Relaxed crystal structures

Lu2CuGa3 (P3m1), relaxed in r2SCAN:
{"group": "P3m1", "cell": {"a": 4.287, "c": 6.984}, "sites": [["Lu", "1a", 0, 0, 0], ["Lu", "1a", 0, 0, 0.4688], ["Cu", "1b", "1/3", "2/3", 0.1909], ["Ga", "1b", "1/3", "2/3", 0.7838], ["Ga", "1c", "2/3", "1/3", 0.2545], ["Ga", "1c", "2/3", "1/3", 0.6834]]}

Lu2CuAl3 (R-3m), relaxed in r2SCAN:
{"group": "R-3m", "cell": {"a": 5.431, "c": 12.804}, "sites": [["Lu", "6c", 0, 0, 0.3757], ["Cu", "3a", 0, 0, 0], ["Al", "9d", 0.5, 0, 0.5]]}

La2CuGa3 (P6/mmm), relaxed in r2SCAN:
{"group": "P6/mmm", "cell": {"a": 8.677, "c": 4.283}, "sites": [["La", "1a", 0, 0, 0], ["La", "3f", 0.5, 0, 0], ["Cu", "2d", "1/3", "2/3", 0.5], ["Ga", "6m", 0.1682, 0.3364, 0.5]]}

La2CuAl3 (P6/mmm), relaxed in r2SCAN:
{"group": "P6/mmm", "cell": {"a": 9.134, "c": 3.969}, "sites": [["La", "1a", 0, 0, 0], ["La", "3f", 0.5, 0, 0], ["Cu", "2d", "1/3", "2/3", 0.5], ["Al", "6m", 0.1701, 0.3402, 0.5]]}

Ac2CuGa3 (P6/mmm), relaxed in r2SCAN:
{"group": "P6/mmm", "cell": {"a": 8.73, "c": 4.633}, "sites": [["Ac", "1a", 0, 0, 0], ["Ac", "3f", 0.5, 0, 0], ["Cu", "2d", "1/3", "2/3", 0.5], ["Ga", "6m", 0.1696, 0.3392, 0.5]]}

La2CuGa3 (P-6m2), relaxed in r2SCAN:
{"group": "P-6m2", "cell": {"a": 4.298, "c": 8.726}, "sites": [["La", "2g", 0, 0, 0.2378], ["Cu", "1c", "1/3", "2/3", 0], ["Ga", "1d", "1/3", "2/3", 0.5], ["Ga", "1e", "2/3", "1/3", 0], ["Ga", "1f", "2/3", "1/3", 0.5]]}

Nd2CuGa3 (P6/mmm), relaxed in r2SCAN:
{"group": "P6/mmm", "cell": {"a": 8.735, "c": 3.916}, "sites": [["Nd", "1a", 0, 0, 0], ["Nd", "3f", 0.5, 0, 0], ["Cu", "2d", "1/3", "2/3", 0.5], ["Ga", "6m", 0.1695, 0.339, 0.5]]}

Ce2CuGa3 (P6/mmm), relaxed in r2SCAN:
{"group": "P6/mmm", "cell": {"a": 8.603, "c": 4.151}, "sites": [["Ce", "1a", 0, 0, 0], ["Ce", "3f", 0.5, 0, 0], ["Cu", "2d", "1/3", "2/3", 0.5], ["Ga", "6m", 0.1685, 0.337, 0.5]]}

Y2CuAl3 (P63/mmc), relaxed in r2SCAN:
{"group": "P6_3/mmc", "cell": {"a": 5.542, "c": 8.671}, "sites": [["Y", "4f", "1/3", "2/3", 0.0684], ["Cu", "2a", 0, 0, 0], ["Al", "6h", 0.8332, 0.6664, 0.25]]}

Nd2CuGa3 (Imm2), relaxed in r2SCAN:
{"group": "Imm2", "cell": {"a": 4.325, "b": 4.095, "c": 14.889}, "sites": [["Nd", "2a", 0, 0, 0], ["Nd", "2b", 0, 0.5, 0.2444], ["Cu", "2a", 0, 0, 0.4111], ["Ga", "2a", 0, 0, 0.5745], ["Ga", "2b", 0, 0.5, 0.6649], ["Ga", "2b", 0, 0.5, 0.8341]]}

Nd2CuGa3 (Imm2), relaxed in PBEsol:
{"group": "Imm2", "cell": {"a": 4.24, "b": 4.064, "c": 14.838}, "sites": [["Nd", "2a", 0, 0, 0], ["Nd", "2b", 0, 0.5, 0.2463], ["Cu", "2a", 0, 0, 0.413], ["Ga", "2a", 0, 0, 0.5756], ["Ga", "2b", 0, 0.5, 0.6665], ["Ga", "2b", 0, 0.5, 0.8351]]}
